Relaxed surfaces of MnRuP (P-62m)

Miller indices refer to the conventional cell with roughly a = 6.3 Å, c = 3.5 Å. A slab's termination, or an adsorbate's site, needn't be the most stable one. Unless it was free, the lattice is the bulk crystal's, which may come from another functional.

A (20-21) slab with MnP5 beyond the crystal's formula (Mn15P19Ru14, net moment 58.1 μB), relaxed in r2SCAN:
48
Lattice="6.2933 0 0 3.1467 8.8805 0 0 0 27.3291" pbc="T T F"
P 5.244 0.289 7.754
P 6.392 8.056 7.849
Mn 1.29 0.064 8.915
P 3.282 6.562 9.159
Ru 5.555 6.427 9.333
Ru 5.456 1.886 9.408
P 6.241 4.139 9.417
Mn 3.777 4.076 9.487
P 3.147 1.7 9.738
Mn 7.749 8.237 9.861
Ru 7.958 5.453 10.375
Mn 1.324 2.832 11.036
P 6.338 0.599 11.154
Ru 2.361 0.317 11.502
Mn 3.795 6.981 11.505
P 6.392 6.984 11.453
Ru 5.505 4.775 11.637
Mn 4.424 2.219 11.921
P 3.17 4.455 11.905
Ru 7.971 8.395 12.64
Mn 7.649 5.628 13.169
P 6.339 3.312 13.308
Mn 0.666 0.807 13.665
P 3.131 0.807 13.665
Ru 2.373 3.124 13.678
Ru 5.519 7.37 13.651
P 3.192 7.182 14.022
Mn 4.502 4.867 14.16
Ru 4.824 2.099 14.689
P 6.317 6.039 15.424
Mn 7.57 8.276 15.408
Ru 2.359 5.72 15.692
Ru 2.361 1.297 15.827
Mn 6.942 3.514 15.824
P 3.245 3.51 15.876
P 6.338 1.014 16.175
Mn 4.471 7.662 16.293
Ru 4.812 5.041 16.954
Mn 4.603 2.257 17.468
P 6.294 8.795 17.592
Mn 6.924 6.418 17.842
P 3.094 6.355 17.912
Ru 8.603 8.608 17.922
Ru 2.408 4.067 17.996
P 6.428 3.932 18.17
Mn 1.29 1.549 18.414
P 3.245 2.438 19.48
P 5.244 1.325 19.575

A (20-21) slab with Mn3P5 beyond the crystal's formula (Mn16P18Ru13, net moment 61.8 μB), relaxed in r2SCAN:
47
Lattice="6.2933 0 0 3.1467 8.8805 0 0 0 25.8948" pbc="T T F"
P 2.976 6.735 7.311
Mn 3.789 4.346 7.733
P 6.246 4.325 7.762
P 3.297 1.818 8.039
Mn 7.695 8.48 8.065
Ru 7.829 5.669 8.772
Mn 1.203 2.921 9.137
P 6.328 0.665 9.394
Mn 3.812 7.122 9.535
P 6.266 7.116 9.631
Ru 2.358 0.489 9.768
Ru 5.393 4.894 9.92
Mn 4.501 2.26 10.084
P 3.063 4.531 10.141
Ru 7.93 8.388 10.854
P 6.299 3.38 11.504
Mn 7.565 5.642 11.475
Ru 2.32 2.966 11.74
Ru 5.446 7.367 11.835
Mn 0.613 0.799 11.934
P 3.11 0.778 11.954
Mn 4.304 4.948 12.313
P 3.129 7.215 12.252
Ru 4.79 2.191 12.947
P 6.276 6.047 13.642
Mn 7.45 8.314 13.582
P 3.11 3.604 13.941
Mn 6.906 3.582 13.961
Ru 2.299 5.895 14.06
Ru 2.32 1.416 14.155
P 6.299 1.001 14.391
Mn 4.418 7.62 14.42
Ru 4.783 4.874 15.04
Mn 4.501 2.121 15.81
P 6.21 8.731 15.753
Ru 8.54 8.368 15.975
Ru 2.358 3.893 16.127
P 3.12 6.146 16.264
Mn 6.959 6.14 16.36
P 6.328 3.717 16.5
Mn 1.203 1.46 16.757
Ru 4.683 7.593 17.123
Mn 4.548 4.782 17.83
P 3.297 2.563 17.856
P 6.246 0.057 18.133
Mn 3.789 0.035 18.161
P 6.123 6.527 18.583

A (20-21) slab with MnP3 beyond the crystal's formula (Mn15P17Ru14, net moment 59.7 μB), relaxed in r2SCAN:
46
Lattice="6.2933 0 0 3.1467 8.8805 0 0 0 26.6119" pbc="T T F"
P 6.21 8.502 7.727
Mn 0.911 0.148 8.584
P 3.172 6.717 8.791
P 6.237 4.34 8.962
Mn 3.735 4.199 9.057
Ru 5.474 6.717 9.103
P 3.22 1.558 9.183
Ru 5.484 2.156 9.274
Mn 7.766 8.35 9.461
Ru 7.914 5.545 10.042
Mn 1.374 2.85 10.594
P 6.318 0.638 10.838
Ru 2.341 0.265 11.052
Ru 5.476 4.707 11.216
Mn 3.747 6.941 11.214
P 6.404 6.963 11.182
P 3.128 4.428 11.506
Mn 4.358 2.203 11.581
Ru 7.946 8.419 12.309
P 6.313 3.324 12.942
Mn 7.614 5.605 12.853
Mn 0.655 0.807 13.306
P 3.064 0.807 13.306
Ru 2.342 3.093 13.314
Ru 5.489 7.401 13.298
P 3.167 7.17 13.67
Mn 4.467 4.889 13.759
Ru 4.799 2.075 14.303
Mn 7.504 8.291 15.03
P 6.274 6.067 15.106
P 3.257 3.532 15.43
Mn 6.893 3.553 15.398
Ru 2.329 5.787 15.396
Ru 2.341 1.348 15.56
P 6.318 0.975 15.774
Mn 4.521 7.644 16.017
Ru 4.768 4.949 16.57
Mn 4.62 2.145 17.151
Ru 8.631 8.338 17.338
P 3.22 0.056 17.429
Ru 2.328 3.777 17.509
P 3.09 6.154 17.65
Mn 6.882 6.295 17.555
P 6.319 3.777 17.821
Mn 0.911 1.466 18.028
P 3.064 1.993 18.885

A (20-21) slab with Mn5P7 beyond the crystal's formula (Mn18P20Ru13, net moment 70.1 μB), relaxed in r2SCAN:
51
Lattice="6.2933 0 0 3.1467 8.8805 0 0 0 28.7634" pbc="T T F"
P 2.65 0.042 8.354
P 3.063 6.566 8.748
Mn 5.421 6.595 9.016
Mn 3.719 4.176 9.139
P 6.16 4.224 9.069
P 3.062 1.86 9.407
Mn 7.799 8.268 9.513
Ru 7.805 5.507 10.113
Mn 1.095 2.832 10.642
P 6.271 0.592 10.791
Ru 2.278 0.179 10.939
Mn 3.661 6.93 11.179
P 6.363 6.961 11.244
Ru 5.362 4.784 11.281
Mn 4.427 2.207 11.488
P 3.035 4.437 11.539
Ru 7.869 8.461 12.328
P 6.243 3.366 12.949
Mn 7.533 5.632 12.895
Mn 0.582 0.894 13.22
P 3.034 0.911 13.199
Ru 2.274 3.144 13.346
Ru 5.401 7.493 13.349
P 3.07 7.206 13.671
Mn 4.317 4.933 13.75
Ru 4.741 2.191 14.382
Mn 7.464 8.329 15.013
P 6.217 6.056 15.092
Ru 2.274 1.238 15.418
Ru 2.255 5.769 15.415
Mn 6.875 3.487 15.543
P 3.034 3.47 15.565
P 6.243 1.015 15.814
Mn 4.386 7.63 15.869
Ru 4.722 4.801 16.435
P 6.181 8.825 17.225
Mn 4.427 2.174 17.275
P 3.216 6.301 17.52
Ru 8.509 8.478 17.482
Mn 6.807 6.332 17.585
Ru 2.278 4.202 17.824
P 6.271 3.79 17.972
Mn 1.095 1.55 18.121
Ru 4.658 7.755 18.65
Mn 4.653 4.994 19.251
P 3.062 2.522 19.357
Mn 3.719 0.206 19.625
P 6.16 0.158 19.695
Mn 8.568 6.667 19.747
P 6.209 6.696 20.016
P 2.65 4.34 20.41

A (20-21) slab with MnP beyond the crystal's formula (Mn15P15Ru14, net moment 60.1 μB), relaxed in r2SCAN:
44
Lattice="6.2933 0 0 3.1467 8.8805 0 0 0 23.8621" pbc="T T F"
Mn 1.077 0.182 7.278
P 3.158 6.742 7.375
P 6.263 4.322 7.553
Mn 3.727 4.201 7.674
Ru 5.421 6.532 7.793
P 3.21 1.661 7.864
Ru 5.513 2.136 7.906
Mn 7.663 8.329 8.014
Ru 7.915 5.551 8.708
Mn 1.397 2.851 9.209
P 6.308 0.623 9.473
Ru 2.346 0.239 9.663
Ru 5.487 4.574 9.812
Mn 3.749 6.945 9.807
P 6.345 6.915 9.829
Mn 4.313 2.171 10.181
P 3.133 4.439 10.164
Ru 7.936 8.393 10.925
Mn 7.583 5.583 11.512
P 6.31 3.313 11.585
Mn 0.636 0.807 11.931
P 3.066 0.807 11.931
Ru 2.336 3.055 11.917
Ru 5.482 7.439 11.945
P 3.163 7.182 12.277
Mn 4.436 4.911 12.351
Ru 4.789 2.101 12.937
P 6.28 6.055 13.698
Mn 7.459 8.323 13.681
P 3.199 3.579 14.033
Mn 6.896 3.549 14.056
Ru 2.341 5.92 14.05
Ru 2.346 1.375 14.2
P 6.308 0.991 14.389
Mn 4.544 7.643 14.653
Ru 4.769 4.944 15.154
Mn 4.517 2.166 15.849
Ru 8.66 8.359 15.956
P 6.357 8.833 15.998
Ru 2.274 3.962 16.069
Mn 6.873 6.294 16.188
P 3.117 6.172 16.309
P 6.304 3.752 16.488
Mn 1.077 1.432 16.584

A (20-21) slab with Mn11P9 beyond the crystal's formula (Mn19P17Ru8, net moment 66.7 μB), relaxed in r2SCAN:
44
Lattice="6.2933 0 0 3.1467 8.8805 0 0 0 27.3291" pbc="T T F"
P 3.117 0.229 8.68
P 2.894 6.352 9.019
Mn 4.011 8.392 9.008
Mn 5.26 1.751 9.273
P 6.122 3.952 9.537
Mn 3.725 4.249 9.665
P 2.925 2.052 9.882
Mn 7.836 8.02 9.967
Mn 7.693 5.35 10.397
Ru 2.314 0.134 11.169
P 6.289 0.544 11.163
Mn 1.083 2.801 11.204
Mn 3.617 6.787 11.445
P 6.345 6.887 11.439
Ru 5.359 4.726 11.683
Mn 4.331 2.194 11.959
P 2.992 4.424 11.971
Ru 7.892 8.459 12.67
Mn 7.545 5.615 13.175
P 6.24 3.307 13.365
Ru 5.407 7.414 13.553
Mn 0.636 0.807 13.665
P 2.998 0.807 13.665
Ru 2.26 3.081 13.776
P 3.093 7.187 13.964
Mn 4.398 4.879 14.154
Ru 4.745 2.035 14.659
P 6.139 6.07 15.358
Mn 7.477 8.3 15.37
Ru 2.212 5.768 15.646
P 3.199 3.607 15.89
Mn 6.763 3.707 15.884
Mn 4.229 7.694 16.125
P 6.289 1.07 16.167
Ru 2.314 1.48 16.16
Mn 4.547 5.144 16.932
Mn 4.69 2.474 17.362
P 6.072 8.442 17.447
Mn 6.872 6.245 17.664
P 2.976 6.542 17.792
Mn 8.406 8.744 18.056
Mn 0.864 2.102 18.321
P 6.04 4.143 18.31
P 3.117 1.384 18.649

A (20-21) slab with MnP3 beyond the crystal's formula (Mn16P18Ru15, net moment 63.8 μB), relaxed in r2SCAN:
49
Lattice="6.2933 0 0 3.1467 8.8805 0 0 0 25.8948" pbc="T T F"
P 3.113 6.743 7.375
P 6.213 4.463 7.579
Mn 3.789 4.144 7.711
Ru 5.384 6.601 7.746
P 3.285 1.732 8.01
Mn 7.692 8.385 8.057
Ru 7.918 5.549 8.685
Mn 1.191 2.841 9.09
P 6.298 0.6 9.393
Ru 2.336 0.405 9.715
P 6.375 7.03 9.737
Ru 5.461 4.76 9.836
Mn 3.751 7.016 9.764
Mn 4.488 2.194 10.078
P 3.124 4.461 10.118
Ru 7.918 8.422 10.909
P 6.291 3.337 11.502
Mn 7.612 5.598 11.45
Ru 2.316 2.966 11.735
Mn 0.613 0.8 11.924
P 3.083 0.776 11.948
Ru 5.466 7.373 11.857
Mn 4.32 4.93 12.27
P 3.138 7.21 12.257
Ru 4.774 2.191 12.947
P 6.285 6.052 13.638
Mn 7.467 8.333 13.625
P 3.083 3.606 13.947
Mn 6.906 3.582 13.971
Ru 2.32 5.889 14.038
Ru 2.316 1.416 14.159
P 6.291 1.045 14.392
Mn 4.466 7.664 14.444
Ru 4.772 4.84 14.986
Mn 4.488 2.187 15.817
P 6.27 8.801 15.777
Mn 6.898 6.246 16.131
Ru 8.608 8.502 16.059
Ru 2.336 3.977 16.18
P 3.228 6.232 16.158
P 6.298 3.782 16.501
Mn 1.191 1.54 16.805
Ru 4.771 7.713 17.21
Mn 4.546 4.877 17.838
P 3.285 2.65 17.885
Ru 8.531 6.662 18.148
Mn 3.789 0.238 18.183
P 9.36 8.799 18.316
P 6.26 6.519 18.52

A (20-21) slab with P2Ru beyond the crystal's formula (Mn16P18Ru17, net moment 63.9 μB), relaxed in r2SCAN:
51
Lattice="6.2933 0 0 3.1467 8.8805 0 0 0 25.8948" pbc="T T F"
P 3.126 6.713 7.368
P 6.269 4.377 7.496
Mn 3.674 4.215 7.642
Ru 5.383 6.492 7.71
Ru 5.464 2.258 7.906
P 3.25 1.725 7.966
Mn 7.719 8.324 8.016
Ru 7.889 5.564 8.7
Mn 1.383 2.877 9.234
P 6.346 0.616 9.296
Ru 2.35 0.283 9.582
Mn 3.749 6.987 9.747
P 6.306 6.966 9.748
Ru 5.461 4.611 9.76
P 3.119 4.478 10.131
Mn 4.381 2.226 10.189
Ru 7.937 8.413 10.846
Mn 7.547 5.647 11.435
P 6.305 3.34 11.538
Mn 0.612 0.888 11.778
P 3.095 0.888 11.771
Ru 2.325 3.171 11.929
Ru 5.48 7.508 11.933
P 3.147 7.204 12.229
Mn 4.425 4.94 12.304
Ru 4.781 2.191 12.947
Mn 7.572 8.322 13.59
P 6.294 6.058 13.665
Ru 2.325 1.211 13.966
Ru 2.334 5.754 13.961
P 3.095 3.493 14.124
Mn 6.905 3.493 14.117
P 6.305 1.041 14.356
Mn 4.401 7.616 14.46
Ru 4.791 4.849 15.048
Mn 4.381 2.156 15.705
P 6.265 8.784 15.764
P 3.16 6.297 16.146
Mn 6.895 6.275 16.147
Ru 8.607 8.651 16.135
Ru 2.35 4.099 16.313
P 6.346 3.765 16.598
Mn 1.383 1.505 16.661
Ru 4.742 7.699 17.194
P 3.25 2.656 17.929
Mn 4.572 4.938 17.879
Ru 5.464 2.123 17.989
Ru 8.529 6.77 18.185
Mn 3.674 0.166 18.253
P 6.269 0.005 18.398
P 6.272 6.549 18.526

A (20-21) slab with Mn11P7 beyond the crystal's formula (Mn21P17Ru10, net moment 79.4 μB), relaxed in r2SCAN:
48
Lattice="6.2933 0 0 3.1467 8.8805 0 0 0 28.1651" pbc="T T F"
P 2.954 1.799 8.186
Mn 7.368 8.732 8.34
P 6.221 0.525 9.435
Mn 1.188 2.869 9.416
P 6.13 7.04 9.702
Mn 5.372 4.859 9.814
Mn 2.171 0.36 9.862
Mn 3.605 6.921 9.898
Mn 4.281 2.231 10.184
P 3.081 4.497 10.161
Ru 7.79 8.414 10.96
Mn 7.49 5.65 11.326
P 6.179 3.367 11.504
Ru 2.2 3.097 11.922
Ru 5.353 7.356 11.94
Mn 0.532 0.777 12.004
P 2.959 0.783 12.066
P 3.018 7.195 12.312
Mn 4.388 4.876 12.366
Ru 4.683 2.121 12.911
P 6.188 6.044 13.705
Mn 7.443 8.288 13.719
Ru 2.225 5.705 13.945
P 3.192 3.575 14.083
Mn 6.766 3.575 14.083
Ru 2.225 1.444 14.22
Mn 4.297 7.741 14.447
P 6.188 1.106 14.46
Ru 4.683 5.028 15.254
Mn 4.388 2.274 15.799
P 6.165 8.835 15.853
P 2.959 6.366 16.099
Ru 2.2 4.053 16.243
Mn 6.826 6.373 16.162
Ru 8.5 8.674 16.225
P 6.179 3.782 16.661
Mn 1.197 1.499 16.839
Ru 4.644 7.616 17.206
P 3.081 2.652 18.004
Mn 4.281 4.919 17.981
Mn 3.605 0.228 18.268
Mn 8.465 6.79 18.303
Mn 5.372 2.291 18.351
P 6.13 0.11 18.463
Mn 7.482 4.28 18.749
P 6.221 6.624 18.73
Mn 4.222 7.298 19.825
P 2.954 5.35 19.979

A (20-21) slab with P4Ru beyond the crystal's formula (Mn15P19Ru16, net moment 57.4 μB), relaxed in r2SCAN:
50
Lattice="6.2933 0 0 3.1467 8.8805 0 0 0 27.3291" pbc="T T F"
P 6.427 1.561 7.414
P 6.179 8.003 7.836
Ru 1.567 2.926 8.533
Mn 1.189 0.116 8.846
P 3.176 6.703 9.114
Ru 5.431 2.009 9.441
Mn 3.796 4.246 9.437
P 6.207 4.303 9.383
Ru 5.463 6.561 9.456
Mn 7.642 8.322 9.638
P 3.132 1.747 9.725
Ru 7.948 5.477 10.386
P 6.295 0.612 11.116
Mn 1.238 2.838 11.138
Ru 2.339 0.24 11.384
Mn 3.737 6.968 11.511
P 6.44 6.965 11.499
Ru 5.487 4.726 11.642
Mn 4.323 2.208 11.945
P 3.148 4.45 11.914
Ru 7.943 8.44 12.637
Mn 7.619 5.609 13.186
P 6.309 3.285 13.331
Ru 5.49 7.368 13.615
Mn 0.658 0.807 13.665
P 3.054 0.807 13.665
Ru 2.344 3.127 13.714
P 3.162 7.209 13.998
Mn 4.472 4.885 14.143
Ru 4.796 2.054 14.692
P 6.295 6.044 15.415
Mn 7.469 8.286 15.384
Ru 2.34 5.768 15.687
P 3.293 3.529 15.83
Mn 6.884 3.526 15.819
Ru 2.339 1.374 15.946
P 6.295 1.002 16.213
Mn 4.385 7.657 16.191
Ru 4.801 5.018 16.944
P 6.279 8.747 17.604
Mn 4.495 2.172 17.691
Ru 2.316 3.933 17.873
P 3.06 6.192 17.946
Mn 6.943 6.248 17.892
Ru 8.578 8.485 17.888
P 6.322 3.791 18.215
Mn 1.189 1.498 18.483
Ru 4.714 7.568 18.796
P 3.033 2.492 19.493
P 0.133 0.052 19.915
